Relaxed structures from a DFT study of interstitial O at the coincidence interface of Pnma NiSi(010) with Ta-terminated WC-type TaN(0001)

They can include metastable forms and reference structures, such as a clean host or a free molecule. Learned potentials proposed many of the starting structures, and made any amorphous part.

A slab (N57Ni72OSi72Ta76), relaxed in r2SCAN with the first 58 atoms held:
278
Lattice="5.1101 5.5699 0 -15.3303 11.1397 0 0 0 34.4" pbc="T T F"
N -0.074 0.085 13.691
N -1.903 2.437 13.698
N 1.021 2.714 13.693
N -3.801 4.75 13.738
N -0.84 5.051 13.725
N 2.139 5.364 13.677
N 0.242 7.666 13.691
N -10.554 9.184 13.733
N -7.588 9.476 13.725
N -4.634 9.766 13.745
N -12.416 11.509 13.699
N -9.488 11.824 13.68
N -6.497 12.125 13.7
N -11.359 14.149 13.678
N -8.415 14.457 13.674
N -8.675 6.841 13.757
N -5.695 7.109 13.754
N -2.747 7.384 13.77
N -1.7 10.045 13.775
Ta 0.819 4.392 15.137
Ta 1.862 7.042 15.098
Ta -7.904 11.197 15.1
Ta -12.706 13.131 15.128
Ta -9.766 13.466 15.105
Ta -6.839 13.784 15.136
Ta -0.34 1.745 15.156
Ta -2.147 4.115 15.248
Ta 3.726 4.629 15.182
Ta -7.13 6.185 15.24
Ta -4.139 6.348 15.224
Ta -1.116 6.737 15.195
Ta -8.928 8.512 15.241
Ta -5.986 8.781 15.188
Ta -3.072 9.076 15.245
Ta -0.087 9.301 15.15
Ta -13.846 10.562 15.159
Ta -10.824 10.837 15.226
Ta -4.951 11.445 15.183
Si 2.403 5.701 17.246
Ni -6.505 12.171 17.19
Ni 1.123 1.718 17.268
Si -0.159 3.743 17.339
Ni 0.737 7.537 17.307
Si -10.601 8.76 17.346
Si -7.922 10.109 17.319
Si -12.514 11.301 17.301
Si -9.82 14.911 17.269
Ni -1.857 2.303 17.388
Si -2.525 5.937 17.367
Si -5.017 9.732 17.426
Si -2.6 10.581 17.409
Ni -8.991 12.522 17.361
Ni -11.563 13.456 17.361
Si -5.064 4.278 17.529
Ni -9.11 6.964 17.486
Ni -4.237 7.472 17.526
Ni -6.747 7.99 17.485
Ni -1.676 8.162 17.463
O 1.074 2.712 5.325
Ta -0.329 1.744 6.496
Ta -5.162 3.8 6.537
Ta -2.227 4.106 6.53
Ta 0.755 4.389 6.495
Ta 3.753 4.685 6.515
Ta -7.033 6.137 6.546
Ta -4.083 6.442 6.543
Ta -1.123 6.731 6.529
Ta 1.837 7.022 6.517
Ta -8.908 8.471 6.529
Ta -5.956 8.772 6.541
Ta -3.002 9.075 6.542
Ta -13.741 10.494 6.514
Ta -10.794 10.819 6.508
Ta -7.835 11.111 6.519
Ta -4.878 11.408 6.535
Ta -12.716 13.183 6.465
Ta -9.724 13.455 6.502
Ta -6.75 13.748 6.514
N -0.065 0.082 7.968
N -1.934 2.427 7.982
N 1.023 2.722 7.969
N -3.814 4.776 8.005
N -0.858 5.074 7.989
N 2.086 5.367 7.974
N -8.65 6.82 8.008
N -5.695 7.116 8.016
N -2.743 7.416 8.01
N 0.212 7.711 7.996
N -10.529 9.163 7.986
N -7.573 9.456 8
N -4.618 9.753 8.012
N -1.664 10.05 8.015
N -12.414 11.513 7.965
N -9.455 11.8 7.978
N -6.496 12.095 7.991
N -11.343 14.143 7.961
N -8.38 14.445 7.972
Ta -0.334 1.744 9.382
Ta -5.172 3.798 9.416
Ta -2.211 4.091 9.401
Ta 0.742 4.387 9.386
Ta 3.699 4.673 9.377
Ta -7.053 6.14 9.428
Ta -4.095 6.435 9.425
Ta -1.139 6.731 9.409
Ta 1.819 7.023 9.39
Ta -8.933 8.484 9.411
Ta -5.975 8.777 9.421
Ta -3.02 9.073 9.427
Ta -13.778 10.541 9.378
Ta -10.816 10.829 9.386
Ta -7.857 11.122 9.395
Ta -4.898 11.416 9.415
Ta -12.698 13.173 9.373
Ta -9.742 13.468 9.376
Ta -6.78 13.762 9.391
N -0.057 0.083 10.825
N -1.932 2.432 10.836
N 1.021 2.722 10.823
N 2.097 5.358 10.826
N -10.543 9.172 10.845
N -12.426 11.513 10.827
N -9.471 11.805 10.831
N -6.507 12.104 10.844
N -11.353 14.152 10.819
N -8.393 14.451 10.823
N -3.819 4.772 10.867
N -0.863 5.067 10.851
N -8.659 6.827 10.872
N -5.704 7.114 10.879
N -2.748 7.41 10.876
N 0.211 7.705 10.851
N -7.586 9.46 10.857
N -4.626 9.755 10.873
N -1.673 10.048 10.882
Ta -0.326 1.746 12.268
Ta -5.168 3.788 12.303
Ta -2.205 4.087 12.304
Ta 0.754 4.381 12.273
Ta 3.706 4.676 12.267
Ta -7.055 6.139 12.331
Ta -4.093 6.426 12.326
Ta -1.135 6.72 12.303
Ta 1.832 7.02 12.265
Ta -8.935 8.492 12.311
Ta -5.978 8.777 12.314
Ta -3.019 9.066 12.332
Ta -13.778 10.54 12.269
Ta -10.822 10.831 12.288
Ta -7.861 11.127 12.272
Ta -4.901 11.421 12.306
Ta -12.703 13.176 12.26
Ta -9.748 13.473 12.253
Ta -6.784 13.772 12.279
Si -0.546 1.053 18.804
Ni 3.729 4.473 18.804
Si 2.021 2.975 18.876
Ni -14.126 10.656 18.91
Si -7.92 13.857 18.859
Si -3.301 3.028 19.013
Ni -1.588 4.532 19.007
Ni 0.965 5.109 18.955
Si -0.67 6.733 18.993
Ni -11.551 10.014 19.03
Si -10.634 12.146 18.974
Ni -4.058 5.279 19.215
Si -5.769 6.775 19.165
Si -8.232 8.35 19.191
Si -3.162 8.529 19.224
Ni -6.533 10.002 19.184
Si -5.615 12.189 19.241
Ni -1.457 10.082 19.288
Ni -8.999 10.611 19.261
Ni -3.973 10.688 19.326
Ni 1.033 1.655 20.542
Ni -1.579 2.325 20.521
Si 2.676 5.7 20.507
Ni -11.697 13.506 20.532
Si -10.002 15 20.546
Si 0.104 3.826 20.599
Si -12.574 11.315 20.608
Ni 0.978 7.246 20.679
Ni -9.123 12.82 20.677
Si -4.97 3.885 20.85
Si -2.412 5.777 20.779
Ni -1.549 7.941 20.826
Si -10.058 9.38 20.779
Si -7.452 11.272 20.846
Ni -6.622 13.471 20.818
Si -7.488 5.744 20.945
Ni -9.188 7.218 20.938
Ni -4.113 7.264 20.902
Si -4.988 9.442 20.925
Ni -6.649 7.919 20.951
Si -0.589 1.066 22.188
Si 1.998 2.923 22.197
Ni 3.67 4.451 22.186
Ni -14.212 10.729 22.246
Si -3.12 2.923 22.323
Ni -1.439 4.438 22.333
Ni 1.105 5.109 22.256
Si -10.791 12.261 22.275
Si -8.254 14.132 22.344
Si -0.567 6.632 22.41
Ni -11.67 10.059 22.356
Ni -9.12 10.723 22.394
Ni -3.991 5.127 22.5
Si -3.117 8.515 22.549
Si -5.7 12.204 22.533
Si -5.68 6.641 22.6
Si -8.235 8.533 22.57
Ni -6.549 10.028 22.598
Ni -1.432 10.023 22.583
Ni -3.999 10.691 22.606
Ni 1.026 1.676 23.888
Ni -1.503 2.309 23.892
Si 0.181 3.823 23.939
Si 2.703 5.633 23.914
Ni -11.783 13.532 23.912
Si -10.101 15.067 23.926
Ni 1.07 7.191 24.001
Si -12.59 11.349 23.98
Ni -9.23 12.888 23.987
Si -2.352 5.704 24.092
Si -10.137 9.486 24.069
Ni -6.687 13.547 24.101
Si -4.892 3.84 24.197
Ni -9.222 7.247 24.184
Ni -4.036 7.217 24.21
Ni -1.464 7.893 24.156
Si -7.582 11.355 24.151
Si -7.512 5.699 24.306
Ni -6.64 7.89 24.287
Si -4.967 9.418 24.289
Si -0.645 0.995 25.483
Ni -14.198 10.767 25.535
Si -2.934 2.831 25.614
Ni -1.324 4.433 25.622
Ni 3.617 4.398 25.592
Ni 1.157 4.994 25.604
Ni -9.202 10.771 25.678
Si -10.745 12.466 25.654
Si -8.306 14.217 25.67
Si 1.926 2.754 25.764
Si -0.411 6.575 25.777
Si -3.035 8.553 25.802
Si -8.374 8.661 25.772
Ni -6.645 10.092 25.817
Ni -11.71 10.205 25.777
Si -5.79 12.261 25.79
Ni -3.886 5.029 25.901
Si -5.601 6.546 25.909
Ni -1.306 9.986 25.95
Ni -4.065 10.743 25.916
Ni 1.416 7.016 27.229
Ni -6.761 7.957 27.163
Ni 0.697 1.359 27.285
Ni -3.977 7.241 27.307
Ni -9.336 7.404 27.313
Ni -1.384 7.794 27.343
Si -12.571 11.655 27.348
Ni -6.87 13.569 27.314
Ni -11.611 13.803 27.342
Si 0.046 3.613 27.408
Si -2.241 5.768 27.446
Si -4.712 3.52 27.491
Si -7.58 5.973 27.519
Si -10.197 9.462 27.488
Si -10.337 15.855 27.5
Si 2.304 4.775 27.626
Si -5.084 9.263 27.582
Si -8.012 11.504 27.573
Ni -2.403 3.575 27.72
Si -1.512 1.454 27.846
Ni -10.301 11.678 27.761
Ni -2.95 9.49 27.899
Ni -5.867 11.281 27.867
Si -9.237 13.709 27.888

A slab (N57Ni72OSi72Ta76), relaxed in r2SCAN with the first 58 atoms held:
278
Lattice="5.1101 5.5699 0 -15.3303 11.1397 0 0 0 34.4" pbc="T T F"
N -0.074 0.085 13.691
N -1.903 2.437 13.698
N 1.021 2.714 13.693
N -3.801 4.75 13.738
N -0.84 5.051 13.725
N 2.139 5.364 13.677
N 0.242 7.666 13.691
N -10.554 9.184 13.733
N -7.588 9.476 13.725
N -4.634 9.766 13.745
N -12.416 11.509 13.699
N -9.488 11.824 13.68
N -6.497 12.125 13.7
N -11.359 14.149 13.678
N -8.415 14.457 13.674
N -8.675 6.841 13.757
N -5.695 7.109 13.754
N -2.747 7.384 13.77
N -1.7 10.045 13.775
Ta 0.819 4.392 15.137
Ta 1.862 7.042 15.098
Ta -7.904 11.197 15.1
Ta -12.706 13.131 15.128
Ta -9.766 13.466 15.105
Ta -6.839 13.784 15.136
Ta -0.34 1.745 15.156
Ta -2.147 4.115 15.248
Ta 3.726 4.629 15.182
Ta -7.13 6.185 15.24
Ta -4.139 6.348 15.224
Ta -1.116 6.737 15.195
Ta -8.928 8.512 15.241
Ta -5.986 8.781 15.188
Ta -3.072 9.076 15.245
Ta -0.087 9.301 15.15
Ta -13.846 10.562 15.159
Ta -10.824 10.837 15.226
Ta -4.951 11.445 15.183
Si 2.403 5.701 17.246
Ni -6.505 12.171 17.19
Ni 1.123 1.718 17.268
Si -0.159 3.743 17.339
Ni 0.737 7.537 17.307
Si -10.601 8.76 17.346
Si -7.922 10.109 17.319
Si -12.514 11.301 17.301
Si -9.82 14.911 17.269
Ni -1.857 2.303 17.388
Si -2.525 5.937 17.367
Si -5.017 9.732 17.426
Si -2.6 10.581 17.409
Ni -8.991 12.522 17.361
Ni -11.563 13.456 17.361
Si -5.064 4.278 17.529
Ni -9.11 6.964 17.486
Ni -4.237 7.472 17.526
Ni -6.747 7.99 17.485
Ni -1.676 8.162 17.463
O 0.257 7.696 5.346
Ta -0.319 1.736 6.504
Ta -5.164 3.801 6.522
Ta -2.171 4.102 6.537
Ta 0.773 4.344 6.52
Ta 3.722 4.67 6.499
Ta -7.034 6.136 6.544
Ta -4.08 6.431 6.546
Ta -1.141 6.728 6.522
Ta 1.802 7.032 6.478
Ta -8.912 8.48 6.527
Ta -5.961 8.773 6.542
Ta -13.757 10.529 6.502
Ta -10.795 10.821 6.51
Ta -7.835 11.115 6.521
Ta -4.882 11.416 6.535
Ta -12.675 13.168 6.5
Ta -9.717 13.457 6.502
Ta -6.76 13.753 6.516
Ta -3.03 9.082 6.552
N -0.046 0.08 7.969
N -1.934 2.421 7.976
N 1.027 2.723 7.971
N -3.833 4.779 8.005
N -0.878 5.067 7.99
N 2.104 5.361 7.969
N -8.652 6.823 8.006
N -5.7 7.117 8.014
N -2.744 7.406 8.012
N 0.211 7.706 7.993
N -10.531 9.165 7.987
N -7.574 9.458 8
N -4.616 9.752 8.011
N -1.664 10.053 8.012
N -12.416 11.511 7.972
N -9.456 11.802 7.979
N -6.496 12.097 7.992
N -11.341 14.15 7.967
N -8.38 14.443 7.973
Ta -0.33 1.745 9.38
Ta -5.177 3.798 9.415
Ta -2.221 4.088 9.403
Ta 0.744 4.386 9.385
Ta 3.706 4.676 9.375
Ta -7.054 6.141 9.427
Ta -4.1 6.433 9.427
Ta -1.145 6.726 9.411
Ta 1.823 7.019 9.385
Ta -8.933 8.485 9.41
Ta -5.976 8.777 9.421
Ta -3.018 9.07 9.427
Ta -13.775 10.538 9.378
Ta -10.816 10.829 9.389
Ta -7.857 11.123 9.396
Ta -4.898 11.417 9.415
Ta -12.7 13.176 9.377
Ta -9.741 13.469 9.377
Ta -6.781 13.762 9.392
N -0.055 0.083 10.824
N -1.934 2.43 10.834
N 1.021 2.723 10.824
N 2.099 5.359 10.823
N 0.21 7.702 10.849
N -10.543 9.173 10.846
N -12.425 11.513 10.829
N -9.471 11.806 10.832
N -6.506 12.104 10.844
N -11.352 14.155 10.82
N -8.392 14.45 10.825
N -3.823 4.77 10.868
N -0.866 5.065 10.851
N -8.66 6.827 10.871
N -5.706 7.115 10.879
N -2.748 7.408 10.877
N -7.586 9.461 10.857
N -4.626 9.755 10.873
N -1.673 10.048 10.882
Ta -0.326 1.746 12.268
Ta -5.169 3.787 12.303
Ta -2.206 4.086 12.304
Ta 0.754 4.38 12.273
Ta 3.706 4.676 12.266
Ta -7.055 6.138 12.331
Ta -4.094 6.425 12.326
Ta -1.136 6.719 12.303
Ta 1.832 7.019 12.263
Ta -8.935 8.492 12.312
Ta -5.978 8.777 12.313
Ta -3.019 9.066 12.332
Ta -13.778 10.54 12.27
Ta -10.822 10.831 12.289
Ta -7.861 11.127 12.272
Ta -4.901 11.421 12.306
Ta -12.703 13.177 12.261
Ta -9.748 13.473 12.254
Ta -6.784 13.772 12.279
Si -0.546 1.054 18.805
Ni 3.73 4.474 18.803
Si 2.021 2.976 18.875
Ni -14.126 10.656 18.91
Si -7.919 13.857 18.858
Si -3.3 3.029 19.013
Ni -1.588 4.533 19.007
Ni 0.966 5.11 18.955
Si -0.669 6.733 18.994
Ni -11.55 10.015 19.03
Si -10.633 12.147 18.975
Ni -4.058 5.28 19.214
Si -5.769 6.776 19.165
Si -8.232 8.351 19.191
Si -3.161 8.53 19.224
Ni -6.532 10.003 19.184
Si -5.615 12.19 19.241
Ni -1.457 10.083 19.287
Ni -8.998 10.612 19.261
Ni -3.973 10.689 19.326
Ni 1.034 1.656 20.543
Ni -1.578 2.326 20.521
Si 2.677 5.702 20.507
Ni -11.697 13.507 20.532
Si -10.002 15.001 20.546
Si 0.105 3.828 20.599
Si -12.573 11.317 20.608
Ni 0.979 7.247 20.68
Ni -9.122 12.822 20.677
Si -4.97 3.887 20.85
Si -2.412 5.778 20.779
Ni -1.548 7.943 20.825
Si -10.057 9.382 20.78
Si -7.451 11.273 20.847
Ni -6.622 13.473 20.818
Si -7.487 5.746 20.944
Ni -9.187 7.219 20.938
Ni -4.113 7.265 20.902
Si -4.987 9.443 20.925
Ni -6.648 7.92 20.952
Si -0.588 1.068 22.188
Si 1.999 2.926 22.197
Ni 3.671 4.454 22.186
Ni -14.211 10.731 22.246
Si -3.119 2.925 22.323
Ni -1.438 4.44 22.333
Ni 1.107 5.111 22.256
Si -10.79 12.263 22.276
Si -8.252 14.134 22.344
Si -0.566 6.634 22.41
Ni -11.668 10.061 22.357
Ni -9.118 10.725 22.394
Ni -3.99 5.128 22.499
Si -3.116 8.517 22.548
Si -5.699 12.206 22.534
Si -5.679 6.643 22.6
Si -8.233 8.535 22.57
Ni -6.548 10.03 22.598
Ni -1.431 10.024 22.583
Ni -3.998 10.693 22.605
Ni 1.028 1.678 23.887
Ni -1.502 2.311 23.891
Si 0.183 3.826 23.939
Si 2.704 5.636 23.914
Ni -11.782 13.535 23.912
Si -10.1 15.069 23.926
Ni 1.071 7.194 24.001
Si -12.588 11.352 23.98
Ni -9.228 12.89 23.987
Si -2.351 5.706 24.092
Si -10.135 9.488 24.069
Ni -6.686 13.549 24.102
Si -4.89 3.843 24.197
Ni -9.221 7.249 24.185
Ni -4.034 7.22 24.21
Ni -1.463 7.895 24.156
Si -7.581 11.357 24.152
Si -7.511 5.701 24.306
Ni -6.638 7.892 24.287
Si -4.966 9.421 24.289
Si -0.644 0.999 25.483
Ni -14.197 10.77 25.535
Si -2.931 2.833 25.614
Ni -1.322 4.436 25.623
Ni 3.618 4.401 25.592
Ni 1.159 4.997 25.605
Ni -9.201 10.773 25.678
Si -10.743 12.469 25.655
Si -8.305 14.22 25.671
Si 1.928 2.758 25.763
Si -0.41 6.579 25.778
Si -3.034 8.555 25.802
Si -8.372 8.664 25.772
Ni -6.643 10.095 25.817
Ni -11.709 10.207 25.777
Si -5.788 12.263 25.79
Ni -3.883 5.031 25.901
Si -5.598 6.548 25.909
Ni -1.304 9.988 25.95
Ni -4.063 10.745 25.917
Ni 1.42 7.017 27.229
Ni -6.758 7.959 27.162
Ni 0.699 1.364 27.285
Ni -3.976 7.243 27.308
Ni -9.335 7.406 27.314
Ni -1.383 7.796 27.344
Si -12.57 11.658 27.348
Ni -6.868 13.571 27.314
Ni -11.61 13.806 27.342
Si 0.047 3.618 27.409
Si -2.239 5.77 27.447
Si -4.71 3.521 27.491
Si -7.577 5.975 27.518
Si -10.195 9.464 27.487
Si -10.335 15.86 27.5
Si 2.307 4.776 27.627
Si -5.082 9.265 27.585
Si -8.012 11.505 27.574
Ni -2.401 3.577 27.72
Si -1.509 1.456 27.847
Ni -10.3 11.681 27.762
Ni -2.948 9.493 27.899
Ni -5.866 11.283 27.868
Si -9.236 13.712 27.887

A slab (N57Ni72OSi72Ta76), relaxed in r2SCAN with the first 58 atoms held:
278
Lattice="5.1101 5.5699 0 -15.3303 11.1397 0 0 0 34.4" pbc="T T F"
N -0.074 0.085 13.691
N -1.903 2.437 13.698
N 1.021 2.714 13.693
N -3.801 4.75 13.738
N -0.84 5.051 13.725
N 2.139 5.364 13.677
N 0.242 7.666 13.691
N -10.554 9.184 13.733
N -7.588 9.476 13.725
N -4.634 9.766 13.745
N -12.416 11.509 13.699
N -9.488 11.824 13.68
N -6.497 12.125 13.7
N -11.359 14.149 13.678
N -8.415 14.457 13.674
N -8.675 6.841 13.757
N -5.695 7.109 13.754
N -2.747 7.384 13.77
N -1.7 10.045 13.775
Ta 0.819 4.392 15.137
Ta 1.862 7.042 15.098
Ta -7.904 11.197 15.1
Ta -12.706 13.131 15.128
Ta -9.766 13.466 15.105
Ta -6.839 13.784 15.136
Ta -0.34 1.745 15.156
Ta -2.147 4.115 15.248
Ta 3.726 4.629 15.182
Ta -7.13 6.185 15.24
Ta -4.139 6.348 15.224
Ta -1.116 6.737 15.195
Ta -8.928 8.512 15.241
Ta -5.986 8.781 15.188
Ta -3.072 9.076 15.245
Ta -0.087 9.301 15.15
Ta -13.846 10.562 15.159
Ta -10.824 10.837 15.226
Ta -4.951 11.445 15.183
Si 2.403 5.701 17.246
Ni -6.505 12.171 17.19
Ni 1.123 1.718 17.268
Si -0.159 3.743 17.339
Ni 0.737 7.537 17.307
Si -10.601 8.76 17.346
Si -7.922 10.109 17.319
Si -12.514 11.301 17.301
Si -9.82 14.911 17.269
Ni -1.857 2.303 17.388
Si -2.525 5.937 17.367
Si -5.017 9.732 17.426
Si -2.6 10.581 17.409
Ni -8.991 12.522 17.361
Ni -11.563 13.456 17.361
Si -5.064 4.278 17.529
Ni -9.11 6.964 17.486
Ni -4.237 7.472 17.526
Ni -6.747 7.99 17.485
Ni -1.676 8.162 17.463
Ta -0.317 1.745 6.504
Ta -5.16 3.797 6.535
Ta -2.203 4.093 6.522
Ta 0.757 4.385 6.508
Ta 3.72 4.674 6.5
Ta -7.036 6.136 6.544
Ta -4.082 6.434 6.542
Ta -1.127 6.73 6.529
Ta 1.832 7.024 6.513
Ta -8.913 8.476 6.529
Ta -5.958 8.771 6.54
Ta -3.004 9.069 6.544
Ta -13.758 10.533 6.501
Ta -10.796 10.822 6.509
Ta -7.837 11.113 6.519
Ta -4.88 11.408 6.535
Ta -12.685 13.173 6.5
Ta -9.722 13.462 6.502
Ta -6.761 13.753 6.514
N -0.048 0.083 7.969
N -1.935 2.432 7.981
N 1.026 2.723 7.971
N -3.819 4.775 8.005
N -0.861 5.069 7.99
N 2.1 5.362 7.974
N -8.652 6.82 8.007
N -5.698 7.114 8.014
N -2.743 7.412 8.011
N 0.214 7.707 7.996
N -10.532 9.165 7.986
N -7.575 9.456 7.999
N -4.619 9.752 8.011
N -1.666 10.049 8.014
N -12.418 11.513 7.971
N -9.458 11.803 7.977
N -6.498 12.096 7.99
N -11.344 14.153 7.967
N -8.382 14.444 7.972
Ta -0.329 1.746 9.38
Ta -5.173 3.797 9.415
Ta -2.214 4.091 9.402
Ta 0.746 4.385 9.385
Ta 3.705 4.677 9.376
Ta -7.054 6.139 9.427
Ta -4.097 6.434 9.424
Ta -1.139 6.729 9.409
Ta 1.821 7.023 9.388
Ta -8.934 8.484 9.41
Ta -5.976 8.777 9.421
Ta -3.021 9.071 9.427
Ta -13.776 10.539 9.378
Ta -10.817 10.83 9.388
Ta -7.858 11.123 9.395
Ta -4.899 11.416 9.414
Ta -12.701 13.177 9.376
Ta -9.742 13.469 9.376
Ta -6.782 13.762 9.39
N -0.055 0.083 10.825
N -1.933 2.433 10.835
N 1.021 2.723 10.825
N 2.1 5.359 10.825
N -10.544 9.173 10.845
N -12.426 11.514 10.828
N -9.472 11.806 10.831
N -6.507 12.104 10.843
N -11.352 14.155 10.82
N -8.392 14.45 10.824
N -3.821 4.771 10.867
N -0.863 5.066 10.851
N -8.66 6.827 10.871
N -5.705 7.114 10.878
N -2.748 7.409 10.877
N 0.211 7.704 10.851
N -7.586 9.46 10.856
N -4.627 9.754 10.873
N -1.673 10.047 10.881
Ta -0.326 1.746 12.269
Ta -5.168 3.787 12.303
Ta -2.205 4.087 12.304
Ta 0.755 4.381 12.273
Ta 3.706 4.676 12.267
Ta -7.055 6.138 12.331
Ta -4.093 6.426 12.326
Ta -1.135 6.72 12.303
Ta 1.833 7.02 12.264
Ta -8.935 8.492 12.311
Ta -5.978 8.777 12.313
Ta -3.019 9.065 12.332
Ta -13.778 10.54 12.27
Ta -10.822 10.831 12.289
Ta -7.861 11.127 12.272
Ta -4.901 11.421 12.305
Ta -12.703 13.176 12.261
Ta -9.748 13.473 12.254
Ta -6.784 13.772 12.279
Si -0.547 1.053 18.805
Ni 3.726 4.472 18.805
Si 2.02 2.971 18.878
Ni -14.131 10.653 18.912
Si -7.93 13.858 18.862
Si -3.299 3.027 19.014
Ni -1.585 4.533 19.007
Ni 0.969 5.107 18.956
Si -0.663 6.734 18.994
Ni -11.558 10.013 19.03
Si -10.64 12.147 18.977
Ni -4.054 5.28 19.213
Si -5.765 6.774 19.163
Si -8.236 8.351 19.188
Si -3.158 8.53 19.222
Ni -6.536 10 19.184
Si -5.619 12.187 19.24
Ni -1.453 10.082 19.287
Ni -9.006 10.609 19.258
Ni -3.972 10.69 19.323
Ni 1.028 1.654 20.547
Ni -1.576 2.324 20.522
Si 2.675 5.698 20.513
Ni -11.707 13.502 20.54
Si 0.108 3.827 20.603
Si -12.584 11.31 20.613
Si -10.014 14.999 20.55
Ni 0.985 7.247 20.687
Ni -9.133 12.817 20.68
Si -2.403 5.781 20.776
Ni -1.541 7.944 20.825
Si -10.066 9.378 20.777
Si -7.46 11.27 20.843
Ni -6.63 13.47 20.816
Si -4.961 3.889 20.85
Si -7.485 5.749 20.938
Ni -9.191 7.216 20.93
Ni -4.106 7.265 20.899
Ni -6.647 7.921 20.944
Si -4.984 9.44 20.918
Si -0.594 1.065 22.195
Si 1.987 2.915 22.212
Ni 3.662 4.446 22.198
Si -3.108 2.93 22.325
Ni -1.431 4.446 22.332
Ni 1.106 5.107 22.269
Ni -14.224 10.723 22.256
Si -10.806 12.252 22.279
Si -8.264 14.129 22.342
Si -0.556 6.642 22.417
Ni -11.682 10.054 22.362
Ni -9.129 10.717 22.39
Ni -3.977 5.136 22.497
Si -3.11 8.522 22.542
Si -5.703 12.198 22.523
Si -5.671 6.646 22.591
Si -8.237 8.531 22.56
Ni -6.549 10.023 22.585
Ni -1.424 10.029 22.574
Ni -3.996 10.694 22.593
Ni 1.01 1.668 23.918
Ni -1.499 2.309 23.905
Si 2.705 5.638 23.918
Ni -11.798 13.518 23.924
Si -10.116 15.055 23.941
Si 0.176 3.828 23.95
Ni 1.081 7.217 24.008
Si -12.628 11.324 23.998
Ni -9.234 12.87 23.973
Si -2.328 5.715 24.102
Si -10.14 9.467 24.06
Si -7.58 11.342 24.142
Ni -6.694 13.536 24.092
Si -4.888 3.865 24.193
Ni -9.225 7.239 24.173
Ni -4.024 7.228 24.2
Ni -1.454 7.909 24.155
Si -7.511 5.706 24.291
Ni -6.636 7.896 24.27
Si -4.962 9.424 24.278
Si -0.675 0.983 25.513
Si -2.924 2.911 25.589
Ni 3.596 4.384 25.618
Ni 1.167 5.017 25.591
Ni -14.233 10.731 25.586
Si -10.756 12.382 25.608
Ni -1.289 4.476 25.674
Ni -9.196 10.743 25.665
Si -8.32 14.184 25.656
Si 1.9 2.765 25.765
Si -0.394 6.606 25.791
Si -8.369 8.641 25.764
Si -3.032 8.562 25.797
Ni -6.643 10.083 25.809
Ni -11.725 10.166 25.775
Si -5.794 12.252 25.782
Ni -3.875 5.083 25.882
Si -5.599 6.575 25.898
Ni -1.311 10.011 25.936
Ni -4.061 10.744 25.91
Ni 1.423 7.123 27.181
Ni -6.759 7.968 27.173
Ni -11.551 13.698 27.248
Ni 0.669 1.357 27.278
Ni -3.98 7.263 27.311
Ni -9.336 7.384 27.305
Ni -1.372 7.835 27.343
Si -12.594 11.635 27.336
Ni -6.895 13.548 27.31
Si -4.723 3.597 27.479
Si 0.014 3.587 27.456
Si -2.237 5.816 27.472
Si -7.565 5.98 27.51
Si -10.206 9.423 27.48
Si 2.33 5.028 27.563
Si -5.082 9.274 27.589
Si -8.027 11.477 27.573
Si -10.438 15.859 27.575
Ni -2.422 3.639 27.721
Ni -10.311 11.624 27.746
Si -1.505 1.579 27.948
Ni -2.95 9.508 27.897
Ni -5.882 11.279 27.862
Si -9.258 13.681 27.877
O 1.166 4.255 28.505
